Relaxed structures: Pbam Ca2SnO4(101) on F-43m SiGe(110)

1 cell of Ca2SnO4(101) on 3 of SiGe(110), with [10-1] along [1-1-2]; the film is strained by +2.4% and −1.1% in the plane and −0.5% along its normal. The learned potential PET-MAD placed the film on the substrate, for up to three pairs of terminations. DFT then relaxed up to 6 Å on each side of the interface, with the rest of the substrate held and the rest of the film rigid, and the same atoms of each slab alone.

The interface (26 Ca, 36 Ge, 6 H, 52 O, 36 Si and 13 Sn atoms), relaxed in r2SCAN+rVV10:
169
Lattice="3.9106 5.5305 0 -7.8213 5.5305 0 0 0 56" pbc="T T F"
H 0.014 0.519 6.907
H -1.949 3.64 6.877
H 1.962 3.64 6.877
H -3.897 6.05 6.907
H 0.014 6.05 6.907
H -1.949 9.171 6.877
Si 0.007 1.399 8.114
Ge -1.948 2.748 8.129
Si -3.903 6.929 8.114
Si 0.007 6.929 8.114
Ge -5.858 8.278 8.129
Ge -1.948 8.278 8.129
Si -5.86 4.153 10.048
Si -1.95 4.153 10.048
Si 1.961 4.153 10.048
Ge -7.814 5.533 10.049
Ge -3.903 5.533 10.049
Ge 0.007 5.533 10.049
Si 0.003 1.384 12.002
Ge -1.952 2.767 12.004
Si -3.908 6.914 12.002
Si 0.003 6.914 12.002
Ge -5.862 8.297 12.004
Ge -1.952 8.297 12.004
Ge 0 0 13.957
Si -5.866 4.148 13.957
Si -1.955 4.148 13.957
Si 1.955 4.148 13.957
Ge -3.911 5.53 13.957
Ge 0 5.531 13.957
Si 0 1.383 15.913
Ge -1.955 2.765 15.913
Ge 1.955 2.765 15.913
Si -3.911 6.913 15.913
Si 0 6.913 15.913
Ge -1.955 8.296 15.913
Ge 0 0 17.868
Si -5.866 4.148 17.868
Si -1.955 4.148 17.868
Si 1.955 4.148 17.868
Ge -3.911 5.53 17.868
Ge 0 5.531 17.868
Si 0 1.383 19.823
Ge -1.955 2.765 19.823
Ge 1.955 2.765 19.823
Si -3.911 6.913 19.823
Si 0 6.913 19.823
Ge -1.955 8.296 19.823
Ge 0 0 21.779
Si -5.866 4.148 21.779
Si -1.955 4.148 21.779
Si 1.955 4.148 21.779
Ge -3.911 5.53 21.779
Ge 0 5.531 21.779
Si 0 1.383 23.734
Ge -1.955 2.765 23.734
Ge 1.955 2.765 23.734
Si -3.911 6.913 23.734
Si 0 6.913 23.734
Ge -1.955 8.296 23.734
Si -1.933 4.14 25.705
Si 1.939 4.141 25.699
Ge -3.912 5.503 25.667
Ge 0.001 5.549 25.685
Si -1.968 9.665 25.707
Ge -3.919 11.046 25.691
Si -3.943 6.828 27.631
Si 0.008 6.984 27.611
Ge -5.844 8.262 27.628
Si 0.032 1.327 27.713
Ge -1.907 2.793 27.705
Ge -2.025 8.28 27.667
Ge -3.811 10.653 29.417
Ge 0.104 5.575 29.505
Si -2.101 4.295 29.607
Si 1.968 3.986 29.698
Ge -4.04 5.689 29.695
Si -1.73 9.441 29.819
O -2.12 3.459 31.04
O -1.603 8.386 31.041
Ca 0.041 3.113 31.7
Sn 0.977 7.021 31.686
Ca -2.444 6.274 32.016
O -1.009 1.113 32.133
O 0.193 5.229 32.634
Ca 2.882 4.463 32.936
O -4.174 5.101 32.957
O -3.796 8.014 32.99
Ca -1.683 8.865 33.362
O 1.294 2.656 33.538
Sn -5.209 6.679 33.525
O 0.679 7.749 33.641
O -6.834 5.349 34.025
O -1.863 6.42 34.244
Ca -0.696 1.725 34.42
Sn 0.02 5.855 34.603
Ca -3.031 4.402 34.809
O 1.957 5.38 34.98
O -0.713 3.968 35.396
O -4.832 6.628 35.53
O -1.24 9.153 35.648
Ca 1.785 3.192 35.863
Sn -6.329 5.214 36.101
Ca -2.695 7.318 36.204
O 0.342 1.324 36.445
O -0.16 6.415 36.673
O -3.931 9.413 36.802
O -2.851 5.055 37.069
Ca 2.23 5.997 37.261
Sn -0.93 4.542 37.458
Ca -4.088 3.085 37.653
O 0.99 4.026 37.846
O -5.751 5.206 38.114
O -1.682 2.662 38.215
O -2.24 7.764 38.481
Ca 0.867 1.791 38.678
Sn -3.362 9.399 38.871
Ca -3.684 5.942 39.064
O 3.333 5.501 39.26
O -1.134 5.069 39.529
O -4.886 8.062 39.63
O -3.806 3.704 39.897
Ca 1.274 4.646 40.088
Sn -1.886 3.191 40.285
Ca -1.133 7.265 40.481
O 0.035 2.675 40.674
O -2.795 9.385 40.942
O 1.273 6.842 41.042
O -3.195 6.413 41.309
Ca -0.088 0.44 41.505
Sn -4.317 8.048 41.699
Ca -4.639 4.591 41.892
O 2.378 4.15 42.087
O -2.089 3.718 42.356
O -5.842 6.711 42.457
O -0.851 7.883 42.724
Ca 0.319 3.295 42.916
Sn 1.07 7.37 43.113
Ca -2.088 5.914 43.308
O -0.921 1.324 43.501
O -3.751 8.034 43.769
O 0.318 5.491 43.87
O -4.136 5.05 44.107
Ca 2.8 4.602 44.363
Sn -5.254 6.696 44.493
Ca -1.665 8.727 44.69
O 1.42 2.758 44.949
O -6.791 5.276 45.092
O -3.088 2.387 45.166
O -1.84 6.559 45.538
Ca -0.683 1.946 45.759
Sn 0.093 6.053 45.941
Ca -3.071 4.593 46.098
O 1.994 5.529 46.369
O -0.68 4.152 46.506
O -4.715 6.532 46.548
O -5.059 3.681 47.048
Sn -6.376 5.205 47.094
Ca 1.912 3.135 47.314
Ca -2.701 7.32 47.561
O 0.514 1.299 47.691
O -3.79 9.417 47.892
O -0.314 6.557 47.987
Sn -0.848 4.465 48.548
O -2.751 5.17 48.461
Ca 2.464 5.996 48.634
Ca -3.784 3.121 48.859
O -1.696 2.674 49.004
O 1.013 4.29 49.111

The strained slab of Pbam Ca2SnO4(101) alone (26 Ca, 52 O and 13 Sn atoms), relaxed in r2SCAN+rVV10:
91
Lattice="3.9106 5.5305 0 -7.8213 5.5305 0 0 0 30.72" pbc="T T F"
O -0.876 7.617 6.534
O -2.086 3.704 6.656
Ca 0.005 3.265 6.792
Ca -2.334 5.916 7.025
Sn 0.981 7.441 7.1
O -1.028 1.218 7.187
O 0.455 5.351 7.656
O -3.891 8.014 7.762
O -4.295 5.081 7.949
Ca 2.842 4.59 8.085
Ca -1.771 8.762 8.339
Sn -5.226 6.697 8.549
O 1.289 2.694 8.589
O -3.103 2.224 9.132
O -6.879 5.378 9.097
O -1.859 6.374 9.273
Ca -0.696 1.783 9.54
Sn 0.041 5.849 9.705
Ca -3.097 4.431 9.882
O 1.977 5.348 10.106
O -0.689 3.987 10.468
O -4.802 6.629 10.544
O -1.286 9.145 10.694
Ca 1.804 3.181 10.955
Sn -6.341 5.209 11.154
Ca -2.663 7.297 11.284
O 0.362 1.329 11.531
O -0.19 6.402 11.774
O -3.935 9.406 11.875
O -2.854 5.048 12.143
Ca 2.226 5.99 12.334
Sn -0.934 4.535 12.531
Ca -4.092 3.079 12.727
O 0.986 4.02 12.92
O -5.754 5.199 13.188
O -1.686 2.656 13.288
O -2.243 7.757 13.555
Ca 0.864 1.785 13.751
Sn -3.365 9.392 13.945
Ca -3.687 5.936 14.138
O 3.33 5.495 14.333
O -1.137 5.063 14.602
O -4.89 8.056 14.703
O -3.81 3.697 14.97
Ca 1.271 4.639 15.162
Sn -1.889 3.184 15.359
Ca -1.136 7.259 15.554
O 0.031 2.669 15.747
O -2.799 9.379 16.015
O 1.27 6.835 16.116
O -3.199 6.406 16.383
Ca -0.091 0.434 16.579
Sn -4.321 8.041 16.773
Ca -4.642 4.585 16.965
O 2.374 4.144 17.161
O -2.093 3.712 17.43
O -5.845 6.705 17.53
O -0.854 7.877 17.798
Ca 0.316 3.288 17.989
Sn 1.066 7.364 18.186
Ca -2.092 5.907 18.382
O -0.924 1.318 18.575
O -3.754 8.028 18.843
O 0.315 5.484 18.943
O -4.139 5.043 19.181
Ca 2.796 4.596 19.436
Sn -5.257 6.69 19.567
Ca -1.668 8.721 19.763
O 1.417 2.751 20.023
O -3.091 2.38 20.24
O -6.795 5.269 20.166
O -1.844 6.553 20.612
Ca -0.687 1.94 20.833
Sn 0.09 6.047 21.014
Ca -3.075 4.587 21.172
O 1.99 5.523 21.442
O -0.683 4.145 21.58
O -4.719 6.525 21.622
O -5.063 3.674 22.122
Sn -6.379 5.199 22.167
Ca 1.908 3.128 22.387
Ca -2.704 7.314 22.635
O 0.511 1.293 22.765
O -3.793 9.41 22.966
O -0.317 6.55 23.061
O -2.754 5.163 23.534
Sn -0.852 4.458 23.622
Ca 2.46 5.989 23.708
Ca -3.788 3.114 23.932
O -1.7 2.667 24.077
O 1.01 4.284 24.185
